Relaxed surfaces of Fe5Ga2Si (P4/mmm)

Miller indices refer to the conventional cell with roughly a = 4.0 Å, c = 5.7 Å. A slab's termination, or an adsorbate's site, needn't be the most stable one. Unless it was free, the lattice is the bulk crystal's, which may come from another functional.

A (113) slab (35 Fe, 14 Ga and 7 Si atoms, net moment 86.9 μB), relaxed in r2SCAN with the first 20 atoms held:
56
Lattice="6.0174 0 0 3.0087 10.4982 0 0 0 24.4483" pbc="T T F"
Ga 3.009 6.693 10.464
Si 6.017 6.693 10.464
Fe 4.513 8.634 10.786
Fe 7.522 8.634 10.786
Fe 3.009 0.151 11.232
Ga 6.017 0.151 11.232
Fe 1.504 2.166 11.679
Fe 4.513 2.166 11.679
Si 3.009 4.107 12.001
Ga 6.017 4.107 12.001
Fe 4.513 6.047 12.322
Fe 7.522 6.047 12.322
Fe 3.009 8.062 12.769
Ga 6.017 8.062 12.769
Fe 4.513 10.078 13.216
Fe 7.522 10.078 13.216
Ga 3.009 1.52 13.537
Si 6.017 1.52 13.537
Fe 1.504 3.46 13.858
Fe 4.513 3.46 13.858
Ga 6.017 1.525 7.154
Fe 4.319 9.934 7.217
Fe 7.716 9.934 7.217
Si 3.009 1.282 7.352
Fe 1.585 3.301 7.763
Fe 4.433 3.301 7.763
Ga 6.017 5.247 8.005
Fe 3.009 5.271 8.278
Fe 4.612 7.343 8.555
Fe 7.423 7.343 8.555
Ga 6.017 9.346 8.918
Si 3.009 9.101 8.961
Fe 1.417 0.748 9.256
Fe 4.6 0.748 9.256
Ga 3.009 2.689 9.731
Fe 6.017 2.783 9.683
Fe 1.509 4.77 10.14
Fe 4.508 4.77 10.14
Ga 3.009 5.533 14.268
Fe 6.017 5.458 14.298
Fe 4.57 7.465 14.778
Fe 7.465 7.465 14.778
Ga 3.009 9.37 15.019
Si 6.017 9.456 15.026
Fe 1.459 0.876 15.399
Fe 4.558 0.876 15.399
Fe 3.009 2.875 15.802
Ga 6.017 2.92 16.001
Fe 1.551 4.898 16.216
Fe 4.467 4.898 16.216
Si 3.009 6.836 16.699
Ga 6.017 6.732 16.838
Fe 4.516 8.763 16.91
Fe 7.519 8.763 16.91
Fe 6.017 0.26 17.218
Ga 3.009 0.302 17.313

A (114) slab (45 Fe, 18 Ga and 9 Si atoms, net moment 111 μB), relaxed in r2SCAN:
72
Lattice="6.0174 0 0 0 13.1748 0 0 0 25.0252" pbc="T T F"
Fe 1.282 12.371 7.189
Fe 4.736 12.371 7.189
Ga 0 1.309 7.457
Si 3.009 1.031 7.592
Ga 3.009 7.708 7.638
Fe 0 7.743 7.734
Fe 1.509 9.68 8.251
Fe 4.508 9.68 8.251
Fe 1.611 2.982 8.369
Fe 4.407 2.982 8.369
Ga 0 4.952 8.608
Fe 3.009 5.097 8.75
Ga 3.009 11.566 8.795
Si 0 11.398 8.937
Fe 1.434 0.195 9.388
Fe 4.584 0.195 9.388
Fe 1.449 6.917 9.475
Fe 4.568 6.917 9.475
Si 3.009 8.73 10.111
Ga 0 8.834 10.111
Ga 3.009 1.965 10.196
Fe 0 2.079 10.157
Fe 1.555 4.09 10.619
Fe 4.462 4.09 10.619
Fe 1.566 10.659 10.623
Fe 4.452 10.659 10.623
Si 0 5.978 11.187
Ga 3.009 6.059 11.214
Ga 0 12.592 11.321
Fe 3.009 12.628 11.312
Fe 1.489 7.907 11.844
Fe 4.528 7.907 11.844
Fe 1.484 1.362 12.093
Fe 4.534 1.362 12.093
Ga 0 3.272 12.513
Si 3.009 3.272 12.513
Fe 0 9.86 12.513
Ga 3.009 9.86 12.513
Fe 1.484 5.182 12.932
Fe 4.534 5.182 12.932
Fe 1.489 11.812 13.181
Fe 4.528 11.812 13.181
Ga 0 7.128 13.704
Fe 3.009 7.091 13.714
Ga 3.009 0.486 13.811
Si 0 0.566 13.838
Fe 1.555 2.454 14.406
Fe 4.462 2.454 14.406
Fe 1.566 9.061 14.402
Fe 4.452 9.061 14.402
Ga 3.009 4.58 14.829
Fe 0 4.465 14.868
Ga 0 10.885 14.914
Si 3.009 10.989 14.915
Fe 1.434 6.349 15.637
Fe 4.584 6.349 15.637
Fe 1.449 12.802 15.55
Fe 4.568 12.802 15.55
Si 0 8.322 16.088
Ga 3.009 8.154 16.231
Fe 3.009 1.448 16.275
Ga 0 1.593 16.417
Fe 1.611 3.563 16.656
Fe 4.407 3.563 16.656
Fe 1.509 10.039 16.775
Fe 4.508 10.039 16.775
Fe 0 11.976 17.291
Si 3.009 5.514 17.434
Ga 3.009 12.011 17.387
Ga 0 5.236 17.568
Fe 1.282 7.348 17.837
Fe 4.736 7.348 17.837

A (113) slab (35 Fe, 14 Ga and 7 Si atoms, net moment 87.2 μB), relaxed in r2SCAN with the first 20 atoms held:
56
Lattice="6.0174 0 0 3.0087 10.4982 0 0 0 24.5739" pbc="T T F"
Fe 4.513 8.634 10.464
Fe 7.522 8.634 10.464
Fe 3.009 0.151 10.911
Ga 6.017 0.151 10.911
Fe 1.504 2.166 11.358
Fe 4.513 2.166 11.358
Si 3.009 4.107 11.679
Ga 6.017 4.107 11.679
Fe 4.513 6.047 12.001
Fe 7.522 6.047 12.001
Fe 3.009 8.062 12.448
Ga 6.017 8.062 12.448
Fe 4.513 10.078 12.895
Fe 7.522 10.078 12.895
Ga 3.009 1.52 13.216
Si 6.017 1.52 13.216
Fe 1.504 3.46 13.537
Fe 4.513 3.46 13.537
Ga 3.009 5.476 13.984
Fe 6.017 5.476 13.984
Ga 6.017 1.499 7.067
Si 3.009 1.549 7.155
Fe 1.5 3.385 7.52
Fe 4.518 3.385 7.52
Ga 6.017 5.39 7.652
Fe 3.009 5.319 7.93
Fe 4.545 7.352 8.336
Fe 7.49 7.352 8.336
Ga 6.017 9.317 8.407
Si 3.009 9.195 8.568
Fe 1.473 0.653 8.869
Fe 4.545 0.653 8.869
Ga 3.009 2.657 9.434
Fe 6.017 2.651 9.456
Fe 1.489 4.73 9.779
Fe 4.529 4.73 9.779
Si 6.017 6.668 10.141
Ga 3.009 6.69 10.168
Fe 4.554 7.471 14.457
Fe 7.481 7.471 14.457
Ga 3.009 9.394 14.73
Si 6.017 9.481 14.744
Fe 1.494 0.887 15.075
Fe 4.523 0.887 15.075
Fe 3.009 2.942 15.395
Ga 6.017 3.026 15.53
Fe 1.643 4.872 16.102
Fe 4.375 4.872 16.102
Si 3.009 6.943 16.39
Ga 6.017 6.719 16.468
Fe 4.569 8.784 16.566
Fe 7.465 8.784 16.566
Fe 6.017 0.432 16.916
Ga 3.009 0.293 17.22
Fe 1.665 2.449 17.286
Fe 4.352 2.449 17.286

A (102) slab (25 Fe, 10 Ga and 5 Si atoms, net moment 61.7 μB), relaxed in r2SCAN with the first 16 atoms held:
40
Lattice="4.2549 0 0 0 10.0578 0 0 0 24.4697" pbc="T T F"
Ga 0 4.286 10.534
Fe 0 6.762 10.472
Fe 0 9.315 10.534
Fe 0 1.811 10.596
Fe 2.127 4.962 11.606
Fe 2.127 0.011 11.73
Si 2.127 2.486 11.668
Ga 2.127 7.515 11.668
Fe 0 3.162 12.74
Ga 0 0.686 12.802
Fe 0 5.715 12.802
Fe 0 8.269 12.864
Fe 2.127 1.362 13.874
Ga 2.127 3.915 13.936
Si 2.127 8.944 13.936
Fe 2.127 6.469 13.998
Ga 2.127 4.457 7.148
Si 2.127 9.556 7.132
Fe 2.127 1.941 7.303
Fe 2.127 6.978 7.336
Ga 0 8.191 7.939
Fe 0 0.637 8.112
Fe 0 3.028 8.233
Fe 0 5.733 8.221
Fe 2.127 8.364 9.327
Ga 2.127 0.821 9.494
Fe 2.127 3.433 9.472
Si 2.127 5.903 9.48
Fe 0 2.231 14.916
Ga 0 7.201 15.012
Fe 0 4.711 15.099
Fe 0 9.701 15.079
Fe 2.127 2.456 16.239
Fe 2.127 7.366 16.4
Si 2.127 4.942 16.593
Ga 2.127 9.946 16.717
Fe 0 1.14 17.019
Fe 0 6.059 17.148
Fe 0 8.547 17.23
Ga 0 3.528 17.441
